Relaxed point defects in SiGeZn2Li2Ag2O8 (P21)

Each is one defect in a periodic cell, named by the atoms that it adds and removes. Nearby atoms may have rearranged, and its site needn't be the most stable one. Unless it was free, the lattice is the bulk crystal's, which may come from another functional.

One interstitial Ge atom (Ag16Ge9Li16O64Si8Zn16, charge +2), loosely relaxed in r2SCAN:
129
Lattice="6.8159 0 10.4476 6.8824 0 -10.4431 6.8492 10.6944 0.0023" pbc="T T T"
O 6.949 0.494 -9.917
O 12.502 8.857 -9.942
O 8.778 1.65 -8.295
Ge 10.361 6.357 -8.05
Li 12.015 8.953 -8.045
Ge 6.888 0.941 -7.896
O 10.287 4.601 -7.772
Li 8.522 3.608 -7.651
O 11.784 7.172 -7.37
O 13.972 9.595 -7.133
O 10.312 1.255 -5.884
O 8.015 3.513 -5.772
Ag 5.32 1.17 -5.403
Li 8.621 7.104 -5.439
Zn 12.117 7.053 -5.424
Ag 10.424 9.571 -5.364
Si 13.973 9.587 -5.448
O 13.714 5.913 -5.326
Ag 10.137 4.31 -5.16
O 7.271 0.448 -4.999
Zn 8.671 1.825 -5.007
Si 6.788 4.328 -5.045
O 12.603 8.903 -4.88
O 15.213 8.755 -4.823
O 10.376 6.683 -4.617
O 13.67 4.031 -3.438
O 6.868 4.061 -3.425
O 11.724 1.787 -3.065
O 4.843 1.884 -3.052
O 8.914 1.893 -3.077
Ge 10.365 6.42 -2.855
Li 12.17 8.976 -2.896
Ag 13.823 6.348 -2.786
Ag 6.984 6.397 -2.792
Zn 15.489 8.902 -2.843
Zn 8.566 9.031 -2.778
O 10.334 9.971 -2.762
O 17.164 9.942 -2.708
O 10.31 4.658 -2.613
Ag 6.888 1.03 -2.488
Zn 12.002 3.656 -2.479
Ge 3.431 1.01 -2.425
Ge 10.284 0.997 -2.406
Li 8.54 3.677 -2.417
Zn 5.332 3.687 -2.322
O 11.809 7.187 -2.181
O 15.844 7.073 -2.141
O 8.96 7.219 -2.128
O 13.847 9.367 -1.885
O 3.356 1.195 -0.66
O 10.205 1.205 -0.639
O 8.078 3.546 -0.492
O 12.346 3.542 -0.532
O 14.96 3.493 -0.513
O 5.471 3.584 -0.412
Si 13.79 9.611 -0.258
Zn 5.248 7.012 -0.168
Li 8.598 7.01 -0.237
Zn 12.15 7.014 -0.24
Li 15.452 7.024 -0.223
Ag 10.401 9.48 -0.186
Ag 17.231 9.518 -0.151
O 6.874 5.909 -0.085
O 13.734 5.853 -0.056
Si 6.945 9.611 -0.068
O 6.83 0.537 0
Ag 10.198 4.216 0.014
Zn 1.687 1.707 0.141
Zn 8.437 1.681 0.064
Li 11.869 1.772 0.141
Ag 3.328 4.242 0.075
Li 5.133 1.686 0.166
Si 13.651 4.231 0.167
Si 6.81 4.299 0.217
O 12.505 8.85 0.407
O 15.106 8.92 0.441
O 10.389 6.624 0.545
O 8.266 8.84 0.481
O 17.207 6.586 0.629
O 13.645 3.904 1.783
O 6.784 4.069 1.837
O 8.708 1.786 2.014
O 11.593 1.825 2.017
O 4.735 1.854 2.046
Ge 10.387 6.338 2.292
Zn 8.715 8.899 2.387
Li 12.138 8.913 2.357
Zn 15.4 8.98 2.386
O 10.288 4.569 2.512
Ag 13.841 6.241 2.462
Ag 6.928 6.39 2.45
O 10.381 9.917 2.526
Ag 6.707 0.906 2.644
O 17.099 9.999 2.643
Ge 10.15 1.077 2.723
Li 8.426 3.566 2.713
Ge 3.429 0.962 2.814
Zn 5.137 3.637 2.8
Zn 11.992 3.603 2.835
O 11.802 7.098 3.036
O 8.977 7.093 3.066
O 15.778 7.18 3.093
O 13.775 9.377 3.411
O 10.071 1.559 4.453
O 8.019 3.547 4.674
O 5.41 3.59 4.753
O 12.172 3.773 4.806
Ag 9.817 4.819 4.843
Li 8.566 7.03 4.977
Zn 12.153 7.067 4.986
Si 13.763 9.641 5.033
O 13.76 5.944 5.143
Ag 10.429 9.561 5.111
O 6.786 0.566 5.284
Zn 8.326 1.706 5.308
Li 5.122 1.721 5.435
Si 6.741 4.297 5.383
O 12.507 8.864 5.728
O 15.104 8.995 5.715
O 10.416 6.694 5.837
Li 10.7 2.996 6.137
O 8.929 1.903 7.218
Ge 10.394 6.321 7.581
O 10.386 4.54 7.693
Li 12.076 8.983 7.652
Ag 6.904 1.079 7.912
Li 8.491 3.667 7.987
O 11.776 7.144 8.328
O 13.792 9.62 8.739

One interstitial Ge atom (Ag16Ge9Li16O64Si8Zn16, charge +3, atomic moments summing to 0.8 μB), loosely relaxed in r2SCAN:
129
Lattice="6.8159 0 10.4476 6.8824 0 -10.4431 6.8492 10.6944 0.0023" pbc="T T T"
O 8.803 1.852 -8.343
Ge 10.402 6.405 -7.962
Li 12.136 8.971 -7.991
O 10.332 4.647 -7.949
Ag 6.818 1.015 -7.673
Li 8.475 3.64 -7.663
O 11.844 7.166 -7.331
O 13.774 9.386 -7.027
O 10.194 1.243 -5.886
O 8.088 3.551 -5.713
Li 8.555 7.039 -5.374
Zn 12.087 7.046 -5.355
Si 13.747 9.636 -5.406
O 13.722 5.922 -5.26
Ag 10.351 9.578 -5.211
O 6.849 0.555 -5.135
Zn 8.463 1.697 -5.079
Ag 10.188 4.166 -5.141
Li 5.154 1.71 -4.973
Si 6.79 4.286 -5.032
O 12.462 8.882 -4.729
O 15.073 8.909 -4.736
O 10.335 6.567 -4.625
O 6.781 4.022 -3.407
O 13.605 4.065 -3.381
O 11.608 1.755 -3.153
O 8.768 1.694 -3.119
O 4.797 1.783 -3.062
Ge 10.28 6.314 -2.862
Ag 13.778 6.464 -2.907
Li 12.003 8.942 -2.81
Zn 8.557 8.97 -2.806
Zn 15.342 9.052 -2.843
Ag 6.892 6.306 -2.746
O 10.219 4.563 -2.572
O 10.265 9.94 -2.613
Ag 6.76 0.913 -2.459
Zn 11.935 3.603 -2.476
O 17.101 9.871 -2.461
Ge 3.36 1.007 -2.379
Ge 10.214 0.977 -2.412
Li 8.46 3.543 -2.428
Zn 5.179 3.578 -2.386
O 11.712 7.113 -2.178
O 8.892 7.144 -2.146
O 15.869 7.175 -1.793
O 13.734 9.243 -1.805
Li 17.532 8.549 -1.137
O 10.212 1.411 -0.68
O 3.334 1.267 -0.616
O 8.031 3.445 -0.493
O 14.907 3.537 -0.493
O 12.276 3.613 -0.517
O 5.417 3.583 -0.429
O 13.66 5.931 -0.297
Zn 11.905 7.064 -0.255
Li 8.57 7.042 -0.223
Si 13.729 9.493 -0.19
Si 6.848 9.657 -0.233
O 6.925 5.843 -0.092
Zn 5.454 7.008 -0.052
Ag 10.283 9.579 -0.076
Ge 15.414 6.808 0.004
O 6.993 0.377 0.143
O 13.652 0.573 0.071
Ag 10.108 4.232 0.088
Ag 3.271 4.316 0.089
Si 13.601 4.277 0.128
Zn 1.591 1.684 0.161
Li 5.065 1.702 0.214
Zn 8.455 1.69 0.239
Li 12.009 1.808 0.206
Si 6.782 4.229 0.203
O 19.153 8.94 0.327
O 15.067 8.615 0.434
O 12.441 8.796 0.5
O 8.09 8.868 0.479
Ag 17.252 10.278 0.474
O 10.277 6.594 0.647
O 17.245 6.928 0.702
O 6.789 4.026 1.831
O 13.567 4.175 1.759
O 4.748 1.819 2.103
O 8.786 1.799 2.185
O 11.616 1.807 2.152
Ge 10.304 6.342 2.413
Li 12.017 8.941 2.423
Zn 8.514 8.968 2.407
Ag 13.825 6.359 2.514
O 10.224 9.96 2.489
Ag 6.98 6.253 2.556
Zn 15.407 9.008 2.556
O 10.237 4.587 2.666
O 17.1 9.97 2.697
Ge 3.326 1.019 2.788
Ag 6.732 1.033 2.774
Zn 5.138 3.612 2.807
Li 8.463 3.618 2.842
Zn 11.972 3.649 2.798
Ge 10.21 1.073 2.939
O 11.753 7.095 3.101
O 8.93 7.181 3.142
O 15.79 7.181 3.161
O 13.724 9.371 3.378
O 10.187 1.293 4.688
O 5.446 3.598 4.746
O 12.291 3.577 4.744
O 8.07 3.548 4.793
Li 8.551 7.055 5.022
Si 13.708 9.627 5.008
Zn 12.012 7.023 5.052
Ag 10.304 9.576 5.062
O 13.645 5.913 5.17
O 6.805 0.551 5.265
Ag 10.177 4.224 5.313
Li 5.085 1.684 5.385
Zn 8.402 1.694 5.429
Si 6.763 4.291 5.435
O 12.388 8.882 5.638
O 15.009 8.905 5.691
O 10.263 6.659 5.989
O 8.769 1.809 7.362
Li 12.175 8.988 7.506
Ge 10.348 6.305 7.71
Ag 6.738 1.045 7.966
Li 8.401 3.586 8.015
O 10.246 4.585 8.019
O 11.684 7.218 8.441
O 13.721 9.416 8.591

O in place of one Li atom (Ag16Ge8Li15O65Si8Zn16, charge +1), loosely relaxed in r2SCAN:
128
Lattice="6.8159 0 10.4476 6.8824 0 -10.4431 6.8492 10.6944 0.0023" pbc="T T T"
O 12.479 8.861 -9.979
O 8.841 1.822 -8.29
Ge 10.359 6.299 -8.043
Li 12.095 8.973 -8.039
O 10.296 4.555 -7.741
Ag 6.797 1.057 -7.591
Li 8.502 3.614 -7.593
O 11.761 7.148 -7.383
O 13.76 9.414 -7.028
O 10.103 1.178 -5.781
O 8.101 3.53 -5.674
O 12.321 3.629 -5.649
Li 8.596 7.058 -5.438
Zn 12.064 7.06 -5.411
Si 13.744 9.647 -5.397
O 13.711 5.957 -5.305
Ag 10.372 9.579 -5.34
O 6.8 0.566 -5.113
Ag 10.184 4.202 -5.114
Li 5.142 1.73 -5.031
Zn 8.41 1.687 -4.968
Si 6.807 4.298 -5.029
O 12.442 8.889 -4.748
O 15.066 8.939 -4.743
O 10.347 6.613 -4.581
O 6.787 4.042 -3.406
O 13.666 4.101 -3.394
O 11.603 1.849 -3.16
O 4.759 1.832 -3.104
O 8.753 1.801 -3.028
Ge 10.349 6.374 -2.814
Ag 13.79 6.402 -2.762
Zn 8.523 8.95 -2.815
Li 12.114 8.976 -2.797
Zn 15.438 8.998 -2.809
Ag 6.968 6.319 -2.705
Ge 3.306 1.016 -2.59
O 10.242 9.958 -2.584
O 17.15 9.97 -2.647
O 10.3 4.619 -2.531
Ge 10.224 1.037 -2.402
Li 8.48 3.641 -2.408
Zn 12.019 3.633 -2.441
Zn 5.137 3.66 -2.435
Ag 6.707 1.117 -2.211
O 8.94 7.172 -2.1
O 11.76 7.183 -2.118
O 15.8 7.174 -2.115
O 13.799 9.37 -1.827
O 3.038 1.266 -0.731
O 10.258 1.305 -0.641
O 5.497 4.259 -0.608
O 8.074 3.643 -0.472
O 12.412 3.57 -0.497
O 15.038 3.606 -0.377
O 4.012 2.213 -0.271
Zn 5.301 7.003 -0.181
Li 15.439 7.007 -0.227
Zn 12.117 7.101 -0.174
Li 8.669 7.201 -0.168
Si 6.871 9.649 -0.2
Si 13.858 9.596 -0.203
O 13.719 5.942 -0.073
Ag 17.212 9.561 -0.114
Ag 10.439 9.686 -0.052
O 13.567 0.574 0.036
O 7.115 0.505 0.064
Ag 3.467 4.189 0.056
Ag 10.25 4.327 0.067
Li 11.946 1.737 0.207
Zn 8.556 1.825 0.173
Si 13.669 4.337 0.212
Si 6.872 4.494 0.238
O 7.07 6.129 0.179
Zn 1.342 1.751 0.32
O 15.133 8.802 0.464
O 12.52 8.932 0.477
O 8.234 9.047 0.47
O 17.23 6.354 0.593
O 10.384 6.7 0.648
O 6.759 4.059 1.809
O 13.635 4.06 1.829
O 11.645 1.845 2.132
O 8.826 1.868 2.134
Ag 6.809 0.847 2.444
O 4.847 1.773 2.443
Ge 10.337 6.417 2.407
Zn 8.521 9.019 2.427
Li 12.076 8.982 2.413
Zn 15.429 8.979 2.416
Ag 13.758 6.371 2.489
O 10.257 9.959 2.512
O 17.126 9.98 2.546
O 10.263 4.652 2.625
Ag 6.96 6.329 2.614
Ge 10.23 1.042 2.823
Zn 5.16 3.62 2.826
Li 8.462 3.652 2.798
Zn 11.97 3.676 2.799
Ge 3.352 0.999 2.891
O 15.78 7.144 3.069
O 8.941 7.222 3.132
O 11.761 7.184 3.119
O 13.779 9.355 3.396
O 10.176 1.276 4.594
O 8.052 3.594 4.724
O 12.305 3.595 4.745
Li 8.586 7.103 5.038
Si 13.743 9.644 5.011
Zn 12.09 7.049 5.061
Ag 10.358 9.553 5.144
O 6.808 0.568 5.248
O 13.703 5.917 5.161
Li 5.06 1.712 5.344
Zn 8.378 1.728 5.264
Ag 10.16 4.252 5.297
Si 6.768 4.334 5.422
O 12.462 8.89 5.699
O 15.07 8.948 5.69
O 10.346 6.641 5.862
O 8.706 1.832 7.243
Ge 10.312 6.358 7.618
Li 12.037 8.946 7.634
O 10.206 4.595 7.839
Ag 6.685 0.914 7.851
Li 8.441 3.641 7.999
O 11.745 7.121 8.336
O 13.714 9.384 8.625

O in place of one Li atom (Ag16Ge8Li15O65Si8Zn16, charge -1), loosely relaxed in r2SCAN:
128
Lattice="6.8159 0 10.4476 6.8824 0 -10.4431 6.8492 10.6944 0.0023" pbc="T T T"
O 12.439 8.887 -9.974
O 8.737 1.878 -8.27
Ge 10.378 6.365 -8.029
Li 12.089 9.002 -8.031
O 10.304 4.624 -7.692
Ag 6.704 1.026 -7.638
Li 8.481 3.686 -7.594
O 11.781 7.195 -7.328
O 13.801 9.444 -7.028
O 10.157 1.192 -5.834
O 8.136 3.547 -5.657
Li 8.603 7.042 -5.408
Zn 12.101 7.081 -5.371
Ag 10.321 9.564 -5.409
Si 13.777 9.647 -5.39
O 13.723 5.928 -5.287
O 6.866 0.568 -5.099
Ag 10.23 4.243 -5.069
Li 5.142 1.721 -5.022
Zn 8.458 1.712 -4.988
Si 6.827 4.299 -5.018
O 15.104 8.922 -4.754
O 12.491 8.901 -4.727
O 10.369 6.626 -4.562
O 6.817 4.068 -3.394
O 13.65 4.098 -3.361
O 4.737 1.922 -3.187
O 11.595 1.877 -3.135
O 10.064 9.985 -3.095
O 8.721 1.772 -3.016
Ge 10.321 6.443 -2.791
Ag 13.717 6.46 -2.768
Zn 8.442 9.024 -2.828
Zn 15.509 8.953 -2.819
Ag 6.936 6.338 -2.705
Li 11.979 9.159 -2.705
O 17.172 9.989 -2.675
O 10.285 4.681 -2.501
Ge 3.454 0.908 -2.393
Ag 6.702 0.988 -2.361
Ge 10.224 1.043 -2.391
Zn 5.161 3.643 -2.391
Li 8.477 3.658 -2.383
Zn 11.993 3.678 -2.413
O 15.789 7.129 -2.131
O 8.893 7.221 -2.109
O 11.716 7.275 -2.084
O 13.936 9.284 -1.774
O 4.996 0.148 -1.47
O 2.849 0.991 -0.662
O 10.264 1.306 -0.636
O 8.103 3.625 -0.453
O 12.317 3.62 -0.458
O 5.484 3.823 -0.5
O 14.929 3.612 -0.409
Li 15.486 6.946 -0.217
Zn 5.244 7.039 -0.169
Zn 12.073 7.141 -0.159
Li 8.613 7.226 -0.194
Si 13.958 9.564 -0.167
Si 6.832 9.68 -0.199
O 13.66 5.971 -0.066
Ag 17.166 9.593 -0.096
O 6.939 6.025 -0.002
O 7.264 0.442 0.136
O 13.502 0.591 0.107
Ag 10.199 4.351 0.122
Zn 1.358 1.753 0.243
Zn 8.579 1.839 0.214
Li 11.93 1.767 0.22
Ag 3.388 3.984 0.206
Si 6.816 4.395 0.218
Si 13.613 4.359 0.216
Ag 10.946 10.352 0.236
O 8.178 9.026 0.437
O 15.145 8.694 0.544
O 12.549 8.974 0.528
O 17.233 6.532 0.651
O 10.353 6.733 0.672
O 6.796 4.126 1.842
O 13.595 4.115 1.842
O 11.589 1.905 2.12
O 4.722 1.908 2.193
O 8.784 1.914 2.175
Zn 8.519 9.048 2.334
O 10.265 10.073 2.335
Ge 10.326 6.451 2.43
Ag 6.699 0.964 2.5
Ag 6.952 6.443 2.484
Ag 13.802 6.416 2.47
Li 12.143 8.97 2.47
Zn 15.439 8.991 2.471
O 17.118 10.03 2.574
O 10.244 4.697 2.69
Ge 3.305 1.11 2.832
Zn 5.171 3.689 2.822
Zn 11.948 3.711 2.824
Ge 10.193 1.096 2.851
Li 8.452 3.682 2.876
O 11.771 7.206 3.119
O 15.796 7.174 3.144
O 8.944 7.292 3.14
O 13.767 9.459 3.376
O 10.207 1.34 4.604
O 12.342 3.582 4.747
O 5.471 3.591 4.786
O 8.079 3.553 4.8
Li 8.575 7.064 5.032
Si 13.724 9.654 5.011
O 13.7 5.913 5.142
Zn 12.098 7.048 5.073
Ag 10.309 9.553 5.087
O 6.865 0.565 5.328
Li 5.13 1.707 5.4
Ag 10.201 4.133 5.43
Si 6.786 4.31 5.45
Zn 8.484 1.703 5.488
O 12.38 8.937 5.627
O 14.957 8.817 5.66
O 10.353 6.619 5.853
O 8.854 1.875 7.406
Ge 10.325 6.35 7.617
Li 12.029 8.993 7.611
O 10.252 4.607 7.882
Ag 6.807 1.11 7.954
Li 8.493 3.639 8.079
O 11.73 7.173 8.32
O 13.642 9.46 8.617

O in place of one Li atom (Ag16Ge8Li15O65Si8Zn16, charge -3), loosely relaxed in r2SCAN:
128
Lattice="6.8159 0 10.4476 6.8824 0 -10.4431 6.8492 10.6944 0.0023" pbc="T T T"
O 12.431 8.868 -9.932
O 8.767 1.814 -8.319
Ge 10.368 6.333 -8.033
Li 12.064 8.977 -8.008
Ag 6.728 1.002 -7.687
O 10.306 4.59 -7.7
Li 8.471 3.633 -7.641
O 11.759 7.17 -7.314
O 13.785 9.388 -7.038
O 10.183 1.315 -5.814
O 8.142 3.578 -5.695
Li 8.59 7.055 -5.408
Zn 12.097 7.099 -5.357
Si 13.767 9.648 -5.411
O 13.721 5.949 -5.289
Ag 10.304 9.63 -5.313
O 6.876 0.583 -5.199
Li 5.152 1.723 -5.089
Ag 10.23 4.268 -5.08
Zn 8.45 1.735 -5.037
Si 6.834 4.324 -5.049
O 12.469 8.928 -4.74
O 15.08 8.937 -4.733
O 10.357 6.647 -4.565
O 4.453 2.204 -3.459
O 6.841 4.109 -3.422
O 13.652 4.125 -3.369
O 8.825 1.893 -3.082
O 11.643 1.88 -3.124
O 9.999 10.032 -3.009
Ge 10.307 6.469 -2.793
Zn 15.441 8.996 -2.786
Zn 8.419 9.062 -2.781
Ag 6.905 6.354 -2.73
Ag 13.711 6.472 -2.739
O 17.137 10.012 -2.702
Li 12.012 9.281 -2.645
O 10.291 4.701 -2.517
Ge 3.531 1.013 -2.432
Ge 10.249 1.066 -2.409
Ag 6.94 1.171 -2.382
Zn 5.193 3.574 -2.379
Li 8.501 3.721 -2.397
Zn 12.002 3.702 -2.423
O 8.865 7.221 -2.113
O 15.792 7.162 -2.132
O 11.696 7.295 -2.088
O 5.14 0.318 -1.859
O 13.902 9.125 -1.685
O 3.079 1.47 -0.724
O 10.236 1.295 -0.649
O 8.127 3.62 -0.454
O 12.289 3.592 -0.467
O 5.525 3.882 -0.525
O 14.891 3.601 -0.422
Li 15.482 6.904 -0.231
Zn 5.253 7.012 -0.16
Li 8.631 7.237 -0.189
Zn 12.03 7.153 -0.16
Si 6.821 9.653 -0.164
O 13.618 5.943 -0.074
Si 13.94 9.446 -0.099
Ag 17.154 9.573 -0.117
O 6.987 6.044 0.02
O 13.523 0.573 0.124
Zn 1.43 1.686 0.132
Zn 8.476 1.766 0.145
Ag 10.205 4.302 0.148
Li 11.926 1.751 0.206
Ag 3.417 3.844 0.245
Si 13.59 4.332 0.206
Si 6.849 4.41 0.214
O 7.249 0.317 0.268
Ag 11.217 10.68 0.303
O 8.179 9.024 0.461
O 15.198 8.624 0.578
O 12.585 8.843 0.623
O 17.247 6.495 0.65
O 10.32 6.675 0.678
O 6.805 4.12 1.834
O 13.573 4.09 1.834
O 8.785 1.919 2.106
O 11.59 1.876 2.098
O 4.755 1.87 2.233
Ge 10.3 6.411 2.439
Ag 13.779 6.421 2.426
Zn 8.552 9.044 2.355
Ag 6.923 6.444 2.493
Li 12.062 8.955 2.472
Zn 15.424 8.956 2.493
O 17.1 10.002 2.534
Ag 6.739 0.908 2.571
O 10.259 9.995 2.647
O 10.22 4.658 2.694
Ge 10.17 1.069 2.79
Zn 5.18 3.665 2.814
Zn 11.927 3.691 2.815
Ge 3.321 1.074 2.857
Li 8.463 3.663 2.872
O 11.739 7.16 3.136
O 15.787 7.129 3.151
O 8.921 7.253 3.15
O 13.737 9.362 3.402
O 10.168 1.304 4.539
O 12.365 3.601 4.707
O 5.475 3.615 4.782
O 8.073 3.564 4.781
Si 13.701 9.62 5.024
O 13.7 5.94 5.119
Zn 12.064 7.033 5.082
Li 8.587 7.066 5.057
Ag 10.305 9.584 5.085
O 6.827 0.546 5.264
Li 5.129 1.728 5.388
Si 6.795 4.328 5.443
Zn 8.469 1.689 5.476
Ag 10.2 3.985 5.605
O 14.951 8.825 5.691
O 12.373 8.91 5.682
O 10.345 6.572 5.881
O 8.736 1.808 7.373
Li 11.997 8.986 7.625
Ge 10.318 6.342 7.654
Ag 6.792 1.064 7.972
O 10.245 4.631 8.014
Li 8.515 3.575 8.109
O 11.721 7.194 8.342
O 13.596 9.418 8.657

O in place of one Li atom (Ag16Ge8Li15O65Si8Zn16, charge -2, atomic moments summing to 0.9 μB), loosely relaxed in r2SCAN:
128
Lattice="6.8159 0 10.4476 6.8824 0 -10.4431 6.8492 10.6944 0.0023" pbc="T T T"
O 12.439 8.863 -9.954
O 8.731 1.854 -8.275
Ge 10.375 6.347 -8.03
Li 12.084 8.991 -8.019
O 10.304 4.609 -7.685
Ag 6.695 1.02 -7.645
Li 8.469 3.67 -7.608
O 11.771 7.185 -7.32
O 13.799 9.423 -7.032
O 10.182 1.257 -5.821
O 8.139 3.562 -5.668
Li 8.594 7.046 -5.414
Zn 12.1 7.095 -5.363
Ag 10.307 9.589 -5.391
Si 13.78 9.648 -5.397
O 13.724 5.94 -5.293
O 6.881 0.575 -5.135
Ag 10.233 4.252 -5.07
Li 5.143 1.717 -5.045
Zn 8.461 1.725 -5.007
Si 6.828 4.312 -5.03
O 12.488 8.915 -4.729
O 15.104 8.929 -4.748
O 10.364 6.634 -4.566
O 6.825 4.094 -3.404
O 13.649 4.122 -3.361
O 4.63 2.025 -3.295
O 11.627 1.878 -3.117
O 10.019 10.02 -3.104
O 8.776 1.832 -3.046
Ge 10.314 6.457 -2.795
Ag 13.716 6.485 -2.765
Zn 8.432 9.046 -2.813
Zn 15.487 8.974 -2.805
Ag 6.931 6.352 -2.722
Li 11.991 9.222 -2.678
O 17.162 10.001 -2.69
O 10.287 4.693 -2.504
Ge 3.48 0.948 -2.401
Ge 10.239 1.054 -2.396
Zn 5.177 3.609 -2.378
Li 8.487 3.684 -2.39
Zn 11.999 3.694 -2.415
Ag 6.804 1.102 -2.349
O 15.798 7.139 -2.137
O 8.883 7.229 -2.111
O 11.705 7.286 -2.09
O 13.931 9.193 -1.734
O 5.024 0.181 -1.61
O 2.941 1.186 -0.67
O 10.247 1.298 -0.638
O 8.103 3.611 -0.454
O 12.306 3.608 -0.46
O 5.494 3.863 -0.502
O 14.913 3.604 -0.405
Li 15.494 6.922 -0.229
Zn 5.249 7.014 -0.171
Zn 12.055 7.142 -0.166
Li 8.624 7.236 -0.191
Si 6.823 9.665 -0.181
O 13.646 5.957 -0.074
Si 13.963 9.497 -0.14
Ag 17.176 9.583 -0.114
O 6.97 6.033 0.007
O 13.491 0.577 0.125
Ag 10.194 4.321 0.132
O 7.258 0.369 0.209
Zn 1.366 1.721 0.211
Zn 8.525 1.795 0.188
Li 11.919 1.76 0.215
Ag 3.395 3.89 0.228
Si 13.603 4.349 0.215
Si 6.831 4.403 0.22
Ag 11.02 10.419 0.256
O 8.183 9.036 0.448
O 15.195 8.659 0.552
O 12.589 8.889 0.573
O 17.246 6.5 0.65
O 10.338 6.699 0.667
O 6.802 4.126 1.843
O 13.58 4.111 1.842
O 11.58 1.9 2.106
O 4.717 1.914 2.184
O 8.772 1.911 2.15
Zn 8.543 9.062 2.345
Ge 10.315 6.435 2.427
Ag 13.793 6.434 2.437
Ag 6.68 0.937 2.515
Ag 6.939 6.454 2.484
Li 12.114 8.966 2.463
Zn 15.438 8.979 2.47
O 10.275 10.059 2.458
O 17.115 10.023 2.579
O 10.23 4.683 2.693
Ge 3.308 1.114 2.845
Ge 10.177 1.092 2.829
Zn 5.178 3.685 2.826
Zn 11.934 3.707 2.823
Li 8.455 3.67 2.882
O 11.756 7.189 3.12
O 15.794 7.157 3.142
O 8.937 7.285 3.135
O 13.762 9.425 3.38
O 10.194 1.348 4.577
O 12.352 3.588 4.732
O 5.476 3.6 4.788
O 8.08 3.56 4.799
Li 8.584 7.064 5.036
Si 13.713 9.64 5.011
O 13.697 5.924 5.127
Zn 12.085 7.044 5.07
Ag 10.3 9.57 5.058
O 6.855 0.556 5.3
Li 5.14 1.714 5.406
Si 6.793 4.322 5.449
Zn 8.481 1.694 5.491
Ag 10.212 4.048 5.519
O 12.365 8.934 5.633
O 14.94 8.807 5.673
O 10.353 6.601 5.856
O 8.802 1.861 7.395
Ge 10.328 6.344 7.623
Li 12.016 8.991 7.607
O 10.254 4.612 7.919
Ag 6.814 1.099 7.977
Li 8.499 3.619 8.089
O 11.731 7.178 8.324
O 13.623 9.444 8.637

O in place of one Ag atom (Ag15Ge8Li16O65Si8Zn16, charge -1), loosely relaxed in r2SCAN:
128
Lattice="6.8159 0 10.4476 6.8824 0 -10.4431 6.8492 10.6944 0.0023" pbc="T T T"
O 12.48 8.92 -9.962
O 8.83 1.84 -8.31
Ge 10.319 6.398 -8.013
Li 12.092 8.991 -8.017
O 10.311 4.633 -7.764
Ag 6.781 1.059 -7.683
Li 8.486 3.701 -7.64
O 11.778 7.168 -7.334
O 13.806 9.421 -7.037
O 10.238 1.296 -5.852
O 8.13 3.573 -5.683
Li 8.572 7.056 -5.448
Zn 12.108 7.069 -5.381
Ag 10.377 9.562 -5.368
Si 13.789 9.659 -5.41
O 13.731 5.935 -5.278
O 6.89 0.585 -5.142
Ag 10.217 4.307 -5.107
Li 5.139 1.745 -5.037
Zn 8.499 1.736 -5.049
Si 6.824 4.307 -5.023
O 12.49 8.917 -4.742
O 15.103 8.936 -4.746
O 10.387 6.673 -4.527
O 6.805 4.02 -3.4
O 13.663 4.049 -3.407
O 4.789 1.834 -3.114
O 8.818 1.844 -3.096
O 11.641 1.849 -3.107
Ge 10.356 6.416 -2.756
Zn 8.554 9.002 -2.806
Li 12.082 8.972 -2.784
Zn 15.42 8.996 -2.793
Ag 6.91 6.338 -2.722
Ag 13.721 6.347 -2.684
O 10.279 9.972 -2.689
O 17.133 9.987 -2.661
Ag 6.789 1.014 -2.486
O 10.294 4.648 -2.538
Ge 3.382 1.03 -2.404
Ge 10.236 1.049 -2.395
Zn 5.154 3.648 -2.42
Li 8.498 3.648 -2.405
Zn 12.015 3.671 -2.419
O 8.9 7.19 -2.112
O 15.77 7.182 -2.112
O 11.738 7.207 -1.992
O 13.777 9.421 -1.818
O 3.366 1.26 -0.638
O 10.215 1.304 -0.631
O 14.975 3.524 -0.513
O 5.485 3.577 -0.472
O 8.101 3.578 -0.463
O 12.357 3.572 -0.488
O 13.752 5.878 -0.166
Li 15.396 7.046 -0.162
Li 8.524 7.086 -0.211
Si 6.898 9.663 -0.182
Si 13.756 9.661 -0.19
O 6.824 5.928 -0.079
Zn 5.212 7.074 -0.147
Ag 10.347 9.516 -0.149
Ag 17.188 9.605 -0.074
Zn 12.155 6.999 0.043
O 6.86 0.591 0.066
O 13.7 0.587 0.083
Ag 10.238 4.241 0.092
Ag 3.34 4.257 0.123
Zn 1.631 1.717 0.185
Li 5.121 1.718 0.201
Zn 8.472 1.729 0.174
Li 11.99 1.753 0.229
Si 6.791 4.309 0.194
Si 13.689 4.286 0.18
O 8.207 8.944 0.485
O 12.451 8.939 0.474
O 15.064 8.94 0.476
O 10.234 6.666 0.595
O 17.186 6.636 0.662
O 13.687 3.975 1.772
O 6.781 4.068 1.819
O 4.776 1.845 2.115
O 8.792 1.845 2.121
O 11.616 1.887 2.131
Ge 10.337 6.336 2.337
O 12.351 6.352 2.273
Zn 15.364 8.928 2.432
Zn 8.572 8.979 2.426
Li 12.099 9.085 2.385
Ag 6.927 6.381 2.491
O 10.276 9.986 2.565
O 17.094 9.988 2.555
O 10.217 4.607 2.706
Ge 3.365 1.048 2.825
Ag 6.774 1.049 2.757
Ge 10.218 1.056 2.819
Li 8.467 3.643 2.813
Zn 5.134 3.67 2.8
Zn 12.044 3.781 2.76
O 8.94 7.16 3.095
O 15.742 7.176 3.142
O 11.617 7.374 3.22
O 13.75 9.465 3.415
O 10.191 1.289 4.589
O 5.47 3.605 4.749
O 8.081 3.564 4.748
O 12.329 3.614 4.733
Li 8.593 7.068 5.012
Si 13.743 9.679 5.041
Zn 12.151 7.054 5.134
Ag 10.354 9.586 5.108
O 13.707 5.931 5.229
O 6.834 0.601 5.326
Ag 10.19 4.263 5.314
Li 5.113 1.746 5.43
Zn 8.46 1.724 5.395
Si 6.788 4.313 5.416
O 12.448 8.929 5.711
O 15.051 8.948 5.699
O 10.367 6.658 5.872
O 8.785 1.835 7.342
Ge 10.307 6.397 7.636
Li 12.044 9.003 7.653
O 10.266 4.637 7.886
Ag 6.758 1.043 7.996
Li 8.472 3.642 8.025
O 11.717 7.201 8.348
O 13.731 9.416 8.639
